Relaxed structures from a DFT study of the Frank partial of vacancy type in GaSb (F-43m)

They can include metastable forms and reference structures, such as a clean host or a free molecule. Learned potentials proposed many of the starting structures, and made any amorphous part.

A clean dipole's atoms and cell (156 Ga and 156 Sb atoms), relaxed in r2SCAN:
312
Lattice="23.9105 -22.9321 -2.3057 21.4852 22.9321 2.0779 0 0 8.6746" pbc="T T T"
Sb 39.9 -4.116 -0.275
Ga 34.805 -3.523 -0.285
Ga 42.425 -3.158 -0.275
Sb 22.297 -19.816 -0.169
Ga 24.859 -18.93 -0.169
Sb 24.913 -16.261 -0.155
Ga 27.446 -15.325 -0.162
Sb 27.49 -12.649 -0.151
Ga 29.97 -11.582 -0.162
Sb 37.42 -7.925 -0.241
Ga 32.454 -7.705 -0.167
Sb 17.232 -16.15 -0.132
Ga 19.798 -15.386 -0.141
Sb 19.856 -12.723 -0.126
Ga 22.394 -11.896 -0.135
Ga 14.844 -11.434 -0.104
Sb 22.426 -9.25 -0.121
Sb 30.021 -8.909 -0.149
Sb 14.846 -8.785 -0.095
Ga 24.934 -8.371 -0.129
Ga 17.434 -8.236 -0.106
Ga 9.778 -7.178 -0.072
Sb 24.929 -5.739 -0.111
Sb 17.474 -5.625 -0.095
Sb 32.508 -5.031 -0.136
Ga 19.986 -4.823 -0.099
Ga 27.4 -4.814 -0.117
Sb 9.769 -4.457 -0.07
Ga 12.405 -4.233 -0.085
Sb 20.066 -2.2 -0.082
Sb 27.267 -2.214 -0.061
Sb 12.866 -1.64 -0.074
Ga 15.418 -1.259 -0.081
Ga 22.5 -1.317 -0.075
Sb 4.628 -0.453 -0.052
Ga 4.733 -3.16 -0.049
Ga 29.678 -1.298 -0.034
Sb 29.709 1.288 -0.012
Ga 32.312 1.554 0.629
Ga 36.106 0.414 1.721
Sb 38.632 -0.501 1.786
Ga 36.113 -7.116 1.917
Sb 36.142 -4.38 1.865
Ga 38.603 -3.234 1.885
Ga 43.692 0.431 1.875
Sb 36.04 3.252 1.942
Ga 38.618 4.069 1.925
Sb 26.156 -19.8 1.997
Ga 21.001 -18.936 2.004
Sb 21.075 -16.27 2.023
Sb 28.737 -16.173 2.004
Ga 23.625 -15.406 2.017
Ga 16.049 -15.1 2.043
Ga 31.212 -15.077 1.993
Sb 23.676 -12.745 2.031
Sb 31.264 -12.381 2.002
Ga 18.632 -11.781 2.046
Ga 26.199 -11.824 2.021
Ga 33.676 -11.139 1.983
Sb 26.232 -9.168 2.036
Sb 33.748 -8.458 1.989
Ga 28.716 -8.152 2.025
Sb 28.729 -5.51 2.049
Ga 33.77 8.269 1.982
Sb 33.744 10.956 1.991
Sb 28.691 15.114 2.036
Ga 23.622 16.255 2.045
Sb 23.654 18.917 2.034
Sb 16.065 -12.432 2.059
Sb 18.662 -9.148 2.059
Ga 21.188 -8.356 2.051
Sb 11.001 -8.247 2.092
Ga 13.613 -7.81 2.077
Sb 21.202 -5.723 2.065
Sb 13.655 -5.169 2.083
Ga 23.694 -4.862 2.06
Ga 16.266 -4.734 2.077
Ga 31.178 -4.401 2.058
Sb 6.029 -4.097 2.119
Ga 8.601 -3.269 2.102
Sb 16.505 -2.16 2.087
Sb 23.658 -2.231 2.088
Ga 18.936 -1.284 2.09
Ga 26.09 -1.337 2.103
Sb 8.391 -0.478 2.107
Sb 0.824 -0.446 2.116
Sb 11.884 0.104 2.092
Ga 5.908 0.449 2.119
Sb 18.875 1.327 2.105
Sb 26.045 1.28 2.115
Ga 13.983 1.769 2.092
Ga 21.294 2.233 2.119
Ga 28.481 2.162 2.137
Sb 6.089 3.185 2.129
Ga 8.576 4.327 2.122
Sb 13.611 4.349 2.105
Sb 28.543 4.745 2.101
Sb 21.138 4.856 2.102
Ga 31.139 5.193 2.14
Ga 16.057 5.47 2.098
Ga 23.618 5.723 2.106
Sb 8.602 7.05 2.128
Sb 31.165 7.827 2.083
Sb 16.043 8.113 2.094
Ga 10.99 8.359 2.114
Sb 23.6 8.353 2.09
Ga 18.529 9.137 2.087
Ga 26.119 9.158 2.087
Sb 11.06 11.042 2.118
Sb 18.536 11.791 2.075
Sb 26.124 11.789 2.064
Ga 13.462 12.307 2.085
Ga 28.697 12.446 2.054
Ga 21.056 12.724 2.068
Sb 21.077 15.381 2.052
Ga 15.972 16.123 2.055
Sb 31.04 -1.789 2.16
Ga 32.727 0.243 2.762
Sb 34.951 -0.792 3.835
Ga 34.88 -3.572 4.045
Sb 42.393 -0.461 4.037
Ga 39.858 0.436 4.003
Sb 37.408 -7.907 4.099
Sb 39.887 -4.111 4.065
Ga 42.416 -3.155 4.065
Sb 39.914 3.148 4.084
Ga 34.921 4.473 4.136
Sb 34.974 7.192 4.138
Sb 22.299 -19.816 4.168
Ga 24.86 -18.929 4.168
Sb 24.914 -16.261 4.182
Sb 17.23 -16.15 4.205
Ga 19.797 -15.387 4.196
Ga 27.446 -15.325 4.175
Sb 19.855 -12.725 4.211
Sb 27.491 -12.649 4.186
Ga 22.392 -11.898 4.203
Ga 29.972 -11.584 4.175
Ga 14.844 -11.434 4.232
Sb 22.423 -9.252 4.216
Sb 30.026 -8.911 4.187
Sb 14.847 -8.784 4.241
Ga 24.93 -8.375 4.208
Ga 17.436 -8.235 4.231
Ga 32.462 -7.713 4.166
Sb 24.919 -5.743 4.227
Sb 17.478 -5.624 4.243
Sb 32.543 -5.043 4.194
Ga 19.991 -4.821 4.238
Ga 27.387 -4.816 4.219
Sb 29.927 11.448 4.221
Sb 22.349 11.884 4.238
Ga 32.514 11.998 4.167
Ga 17.234 12.604 4.244
Ga 24.885 12.719 4.23
Sb 17.262 15.28 4.228
Sb 24.906 15.372 4.214
Ga 27.477 16.14 4.204
Ga 19.783 16.236 4.22
Sb 19.807 18.903 4.205
Ga 22.356 19.801 4.204
Ga 9.777 -7.178 4.265
Sb 9.767 -4.458 4.268
Ga 12.404 -4.233 4.255
Ga 4.735 -3.16 4.289
Sb 20.076 -2.197 4.256
Sb 27.235 -2.218 4.277
Sb 12.863 -1.64 4.257
Ga 15.415 -1.259 4.255
Ga 22.513 -1.316 4.262
Ga 29.622 -1.261 4.308
Sb 4.632 -0.453 4.288
Ga 2.12 0.442 4.284
Ga 9.777 0.643 4.267
Sb 15.353 1.302 4.262
Sb 22.474 1.315 4.275
Ga 17.742 2.246 4.268
Ga 24.916 2.196 4.3
Sb 9.885 3.504 4.29
Ga 4.797 4.065 4.299
Sb 32.3 4.202 4.334
Sb 17.433 4.819 4.268
Sb 24.839 4.817 4.274
Ga 12.226 4.932 4.277
Ga 27.334 5.627 4.275
Ga 19.902 5.742 4.267
Sb 12.287 7.618 4.281
Sb 27.354 8.238 4.252
Sb 19.848 8.363 4.257
Ga 14.714 8.843 4.265
Ga 29.94 8.797 4.258
Ga 22.354 9.245 4.255
Sb 14.758 11.523 4.257
Sb 29.51 1.324 4.371
Ga 32.079 1.632 4.707
Ga 36.031 0.411 6.068
Sb 36.138 -4.372 6.245
Ga 38.598 -3.232 6.235
Sb 38.579 -0.499 6.163
Ga 43.704 0.432 6.204
Sb 26.155 -19.8 6.335
Ga 21.001 -18.934 6.34
Sb 28.736 -16.172 6.341
Ga 31.212 -15.076 6.331
Sb 31.264 -12.38 6.341
Ga 33.675 -11.136 6.324
Sb 33.745 -8.454 6.334
Ga 36.109 -7.111 6.275
Sb 36.034 3.254 6.27
Ga 38.614 4.069 6.259
Ga 33.767 8.269 6.32
Sb 33.744 10.956 6.328
Sb 21.076 -16.268 6.36
Ga 23.625 -15.405 6.354
Ga 16.053 -15.097 6.381
Sb 23.676 -12.745 6.368
Sb 16.066 -12.429 6.397
Ga 18.634 -11.78 6.384
Ga 26.199 -11.824 6.358
Sb 26.231 -9.17 6.372
Sb 18.662 -9.147 6.397
Ga 21.188 -8.355 6.389
Sb 11.003 -8.246 6.429
Ga 28.715 -8.155 6.359
Ga 13.614 -7.81 6.414
Sb 21.202 -5.723 6.404
Sb 28.727 -5.514 6.378
Sb 13.656 -5.17 6.42
Ga 23.693 -4.862 6.401
Ga 16.267 -4.732 6.413
Ga 31.183 -4.426 6.365
Ga 8.603 -3.266 6.441
Sb 16.504 -2.158 6.423
Sb 23.658 -2.231 6.434
Sb 31.039 -1.816 6.447
Ga 18.936 -1.284 6.423
Sb 8.407 -0.471 6.445
Sb 0.831 -0.448 6.447
Sb 11.897 0.088 6.431
Sb 18.881 1.328 6.431
Ga 13.985 1.763 6.434
Ga 21.303 2.232 6.437
Sb 13.611 4.344 6.444
Sb 21.139 4.855 6.435
Ga 16.056 5.467 6.437
Ga 23.619 5.721 6.439
Sb 31.163 7.824 6.437
Sb 16.045 8.109 6.432
Sb 23.6 8.352 6.423
Ga 18.529 9.136 6.426
Ga 26.12 9.154 6.417
Sb 18.537 11.789 6.413
Sb 26.125 11.786 6.397
Ga 13.457 12.32 6.424
Ga 28.697 12.445 6.387
Ga 21.056 12.723 6.406
Sb 28.69 15.113 6.372
Sb 21.079 15.38 6.389
Ga 15.965 16.128 6.394
Ga 23.623 16.255 6.383
Sb 23.656 18.917 6.372
Sb 6.03 -4.096 6.457
Ga 26.089 -1.334 6.454
Ga 5.917 0.447 6.458
Sb 26.012 1.281 6.506
Sb 6.09 3.185 6.466
Ga 8.575 4.328 6.46
Sb 28.533 4.755 6.462
Ga 31.131 5.189 6.507
Sb 8.602 7.051 6.466
Ga 10.988 8.364 6.451
Sb 11.058 11.048 6.456
Ga 28.431 2.18 6.555
Ga 32.593 0.371 6.841
Sb 34.768 -0.68 8.22
Ga 39.9 0.441 8.32
Sb 42.419 -0.464 8.363
Sb 39.916 3.15 8.418
Ga 34.943 4.479 8.474
Sb 34.979 7.195 8.475
Ga 32.515 12 8.504
Ga 27.478 16.139 8.542
Sb 19.808 18.902 8.538
Ga 22.356 19.801 8.538
Ga 2.114 0.441 8.623
Ga 9.775 0.642 8.625
Sb 15.363 1.303 8.601
Sb 22.428 1.312 8.621
Ga 17.755 2.245 8.604
Sb 9.885 3.502 8.626
Ga 4.797 4.065 8.637
Sb 17.435 4.817 8.605
Sb 24.831 4.825 8.614
Ga 12.225 4.932 8.613
Ga 27.323 5.648 8.619
Ga 19.904 5.74 8.604
Sb 12.286 7.617 8.617
Sb 27.346 8.254 8.593
Sb 19.851 8.362 8.595
Ga 14.713 8.843 8.599
Ga 29.933 8.813 8.594
Ga 22.357 9.243 8.591
Sb 14.759 11.522 8.589
Sb 29.925 11.458 8.559
Sb 22.35 11.882 8.575
Ga 17.234 12.603 8.58
Ga 24.887 12.716 8.567
Sb 17.263 15.279 8.561
Sb 24.907 15.37 8.552
Ga 19.784 16.235 8.555
Ga 24.851 2.205 8.651
Sb 32.334 4.138 8.669

The stacking fault alone (6 Ga and 6 Sb atoms), relaxed in r2SCAN:
12
Lattice="3.7562 0 2.1686 -1.2521 21.287 2.1686 0 0 4.3373" pbc="T T T"
Ga 1.878 7.545 2.169
Ga -0.626 14.627 2.169
Sb -0.626 17.281 2.169
Ga 0.626 0.448 4.337
Sb 0.626 3.117 4.337
Ga 3.13 4.006 4.337
Sb 3.13 6.659 4.337
Ga 0.626 11.086 4.337
Sb 0.626 13.741 4.337
Sb 1.878 10.2 6.506
Ga 1.878 18.171 6.506
Sb 1.878 20.841 6.506

A clean dipole's atoms and cell (154 Ga and 154 Sb atoms), relaxed in r2SCAN:
308
Lattice="22.9457 -22.9915 -2.2003 21.9071 22.9915 2.1788 0 0 8.6746" pbc="T T T"
Sb 16 -5.339 -0.059
Ga 11.069 -3.96 -0.133
Sb 25.94 -2.314 -0.054
Sb 20.63 -19.803 -0.03
Ga 23.211 -18.991 -0.026
Sb 23.319 -16.328 -0.011
Ga 25.872 -15.488 0.007
Ga 18.31 -15.217 -0.022
Sb 25.912 -12.824 0.01
Sb 18.353 -12.563 -0.021
Ga 28.428 -11.911 0.039
Ga 20.891 -11.833 -0.016
Ga 13.388 -11.257 -0.017
Sb 20.913 -9.189 -0.02
Sb 28.445 -9.248 0.028
Sb 13.409 -8.602 -0.002
Ga 23.427 -8.399 -0.006
Ga 15.967 -7.977 -0.04
Ga 8.449 -7.206 -0.023
Ga 38.155 -6.666 0.031
Sb 23.411 -5.759 -0.019
Sb 30.854 -5.524 0.03
Ga 25.896 -4.94 -0.004
Ga 18.54 -4.677 -0.036
Sb 8.508 -4.531 -0.032
Sb 38.174 -3.943 0.03
Ga 3.617 -3.221 -0.002
Ga 40.756 -3.041 0.007
Sb 18.601 -2.056 -0.025
Ga 28.397 -1.437 0.01
Ga 21.099 -1.261 -0.031
Sb 3.831 -0.531 0.019
Sb 40.902 -0.342 -0.025
Ga 30.883 -8.15 0.077
Sb 35.729 -7.887 0.097
Ga 32.955 -3.837 0.129
Sb 13.827 1.622 0.627
Ga 32.02 -1.849 1.262
Sb 12.62 5.072 1.669
Sb 24.497 -19.888 2.138
Ga 19.371 -18.887 2.139
Sb 19.502 -16.212 2.146
Sb 14.601 -12.255 2.139
Ga 17.149 -11.582 2.142
Sb 17.171 -8.936 2.136
Sb 9.64 -8.222 2.143
Ga 19.712 -8.247 2.148
Ga 12.181 -7.55 2.138
Sb 19.726 -5.613 2.135
Sb 12.222 -4.87 2.128
Ga 22.227 -4.827 2.146
Ga 14.822 -4.459 2.14
Sb 22.294 -2.192 2.126
Sb 14.791 -1.855 2.13
Ga 24.781 -1.388 2.118
Ga 17.348 -1.137 2.113
Ga 42.278 0.508 2.132
Sb 32.517 0.605 2.076
Sb 24.894 1.237 2.109
Sb 17.611 1.455 2.085
Ga 27.407 2.031 2.105
Ga 20.091 2.272 2.117
Sb 27.518 4.639 2.126
Sb 20.13 4.902 2.129
Ga 30.093 5.193 2.109
Ga 15.215 5.726 2.071
Ga 22.624 5.715 2.134
Sb 37.669 7.081 2.147
Sb 30.151 7.84 2.128
Ga 32.71 8.467 2.119
Sb 32.733 11.121 2.14
Sb 27.166 -16.364 2.173
Ga 29.718 -15.451 2.202
Ga 22.053 -15.434 2.154
Sb 22.105 -12.776 2.156
Sb 29.726 -12.736 2.212
Ga 24.632 -11.962 2.171
Sb 24.645 -9.316 2.167
Ga 27.141 -8.459 2.184
Sb 27.083 -5.834 2.17
Ga 29.504 -4.885 2.175
Sb 4.849 -4.179 2.162
Ga 7.431 -3.444 2.163
Ga 36.884 -3.053 2.219
Sb 29.59 -2.302 2.175
Sb 7.758 -0.725 2.171
Sb 37.067 -0.265 2.173
Ga 5.24 0.332 2.162
Sb 5.435 3.044 2.154
Sb 35.026 3.789 2.166
Ga 8.036 3.916 2.153
Ga 37.581 4.416 2.156
Sb 8.06 6.706 2.214
Sb 15.322 8.332 2.244
Sb 22.668 8.353 2.166
Ga 25.186 9.126 2.156
Ga 17.77 9.319 2.204
Sb 25.223 11.767 2.169
Sb 17.753 11.961 2.217
Ga 27.773 12.449 2.154
Ga 20.266 12.834 2.194
Sb 27.809 15.11 2.161
Sb 20.308 15.488 2.202
Ga 22.852 16.312 2.184
Sb 22.949 18.971 2.188
Ga 32.122 -11.465 2.307
Sb 32.208 -8.775 2.265
Ga 34.439 -7.145 2.284
Sb 34.43 -4.386 2.304
Sb 10.412 10.914 2.289
Ga 12.713 12.392 2.273
Ga 10.333 8.242 2.361
Ga 34.965 1.23 2.989
Sb 13.664 1.91 3.564
Ga 16.23 2.316 4.138
Ga 31.169 1.562 4.207
Ga 11.65 4.773 4.202
Sb 20.634 -19.806 4.308
Ga 23.213 -18.994 4.309
Sb 23.318 -16.331 4.322
Ga 25.87 -15.493 4.336
Ga 18.308 -15.214 4.309
Sb 25.903 -12.827 4.341
Sb 18.351 -12.559 4.312
Ga 20.892 -11.833 4.324
Ga 13.387 -11.261 4.294
Sb 20.914 -9.189 4.32
Sb 13.41 -8.608 4.277
Ga 23.428 -8.4 4.334
Ga 15.972 -8 4.316
Ga 8.46 -7.216 4.318
Sb 23.409 -5.76 4.32
Sb 16.012 -5.369 4.313
Ga 25.895 -4.944 4.336
Ga 18.544 -4.676 4.301
Sb 8.527 -4.545 4.327
Ga 3.606 -3.218 4.325
Ga 40.776 -3.058 4.348
Sb 25.936 -2.319 4.292
Sb 18.601 -2.054 4.26
Ga 21.101 -1.265 4.28
Ga 13.735 -0.648 4.28
Sb 3.81 -0.525 4.298
Sb 41.001 -0.368 4.326
Ga 1.294 0.427 4.316
Ga 38.493 0.545 4.324
Sb 28.58 1.134 4.285
Sb 21.219 1.363 4.314
Ga 23.731 2.154 4.304
Sb 9.353 3.064 4.308
Sb 38.72 3.302 4.311
Ga 4.146 3.947 4.337
Sb 31.31 4.215 4.254
Sb 23.816 4.786 4.3
Sb 16.425 4.924 4.265
Ga 33.866 4.895 4.29
Ga 26.327 5.557 4.3
Ga 18.898 5.814 4.275
Sb 33.895 7.524 4.306
Ga 36.473 8.083 4.314
Sb 26.392 8.184 4.318
Ga 28.952 8.818 4.302
Ga 21.475 9.282 4.346
Sb 28.977 11.469 4.32
Ga 31.534 12.105 4.318
Ga 24.027 12.728 4.342
Sb 24.086 15.384 4.35
Ga 26.644 16.132 4.337
Sb 21.849 22.561 4.336
Ga 28.414 -11.911 4.364
Sb 28.433 -9.247 4.357
Ga 30.852 -8.114 4.398
Sb 35.739 -7.904 4.438
Ga 38.164 -6.68 4.37
Sb 30.836 -5.502 4.353
Sb 38.191 -3.963 4.375
Ga 11.082 -3.937 4.383
Ga 28.394 -1.448 4.359
Ga 9.031 0.231 4.392
Sb 18.976 8.443 4.367
Ga 13.951 8.964 4.407
Sb 14.01 11.637 4.426
Sb 21.498 11.929 4.359
Ga 16.453 12.773 4.388
Sb 16.499 15.457 4.393
Ga 19.03 16.368 4.369
Sb 19.097 19.037 4.368
Ga 21.675 19.881 4.353
Ga 32.949 -3.837 4.455
Sb 11.663 7.497 4.498
Sb 11.221 -1.31 4.996
Ga 31.992 -1.839 5.541
Ga 34.941 1.244 5.522
Sb 13.152 3.811 6.153
Sb 32.486 0.605 6.334
Ga 14.818 -4.344 6.446
Sb 14.971 -1.704 6.398
Sb 7.518 -0.697 6.442
Sb 17.404 1.493 6.391
Ga 19.931 2.288 6.44
Sb 35.024 3.781 6.412
Sb 20.106 4.914 6.446
Ga 30.096 5.194 6.417
Sb 24.488 -19.891 6.479
Ga 19.372 -18.882 6.474
Sb 27.144 -16.363 6.511
Sb 19.501 -16.205 6.481
Ga 22.057 -15.434 6.491
Ga 29.675 -15.426 6.544
Sb 22.11 -12.776 6.494
Sb 29.707 -12.717 6.537
Sb 14.583 -12.243 6.477
Ga 24.638 -11.965 6.511
Ga 17.142 -11.606 6.483
Sb 24.649 -9.318 6.506
Sb 17.169 -8.964 6.481
Ga 27.147 -8.465 6.527
Ga 19.705 -8.25 6.485
Sb 9.653 -8.215 6.486
Ga 12.234 -7.688 6.473
Sb 27.087 -5.84 6.51
Sb 19.723 -5.616 6.474
Sb 12.293 -5.057 6.462
Ga 29.513 -4.901 6.525
Ga 22.224 -4.831 6.485
Sb 4.817 -4.191 6.493
Ga 7.379 -3.436 6.472
Ga 36.872 -3.042 6.531
Sb 29.598 -2.317 6.52
Sb 22.261 -2.195 6.465
Ga 24.757 -1.392 6.456
Ga 17.51 -1.112 6.455
Sb 37.023 -0.25 6.452
Ga 5.076 0.358 6.492
Ga 42.309 0.503 6.505
Sb 24.931 1.231 6.466
Ga 27.437 2.033 6.476
Sb 5.42 3.046 6.511
Ga 8.04 3.902 6.496
Ga 37.576 4.416 6.459
Sb 27.522 4.641 6.469
Ga 15.105 5.593 6.46
Ga 22.612 5.709 6.464
Sb 37.667 7.081 6.483
Sb 30.151 7.84 6.468
Sb 22.677 8.348 6.504
Ga 32.709 8.469 6.495
Ga 25.193 9.124 6.491
Ga 17.682 9.26 6.531
Sb 32.73 11.122 6.496
Sb 25.227 11.766 6.505
Sb 17.726 11.922 6.549
Ga 27.776 12.45 6.493
Ga 20.241 12.817 6.528
Sb 27.816 15.111 6.504
Sb 20.293 15.479 6.536
Ga 22.84 16.306 6.518
Sb 22.938 18.969 6.519
Ga 32.084 -11.413 6.574
Sb 32.192 -8.739 6.561
Ga 34.436 -7.133 6.608
Sb 34.421 -4.374 6.636
Sb 8.042 6.665 6.604
Sb 15.221 8.235 6.577
Ga 12.721 12.365 6.607
Ga 10.411 8.009 6.724
Sb 10.485 10.765 6.683
Sb 11.184 -1.346 7.919
Ga 11.948 3.343 8.446
Ga 13.732 -0.869 8.566
Ga 8.931 0.109 8.562
Ga 38.367 0.639 8.639
Sb 28.665 1.135 8.633
Sb 21.198 1.368 8.585
Ga 31.29 1.593 8.571
Ga 23.705 2.157 8.607
Sb 9.289 2.82 8.643
Sb 38.7 3.352 8.645
Sb 31.288 4.232 8.592
Ga 33.865 4.749 8.625
Sb 23.807 4.788 8.633
Sb 16.476 4.917 8.6
Ga 26.32 5.562 8.636
Ga 18.94 5.807 8.635
Sb 33.917 7.426 8.643
Ga 28.945 8.812 8.641
Ga 1.318 0.422 8.692
Ga 16.303 2.321 8.653
Ga 4.124 3.947 8.676
Ga 36.469 8.084 8.651
Sb 26.387 8.187 8.659
Sb 18.964 8.439 8.689
Ga 21.466 9.279 8.672
Sb 28.974 11.464 8.658
Sb 21.492 11.925 8.691
Ga 31.524 12.123 8.658
Ga 24.021 12.721 8.676
Ga 16.482 12.794 8.727
Sb 24.075 15.377 8.684
Sb 16.511 15.471 8.737
Ga 26.629 16.123 8.671
Ga 19.042 16.377 8.713
Sb 19.108 19.044 8.718
Ga 21.689 19.886 8.696
Sb 21.892 22.564 8.693
Ga 14.021 9.056 8.778
Sb 14.035 11.695 8.775
Sb 11.82 7.539 8.986
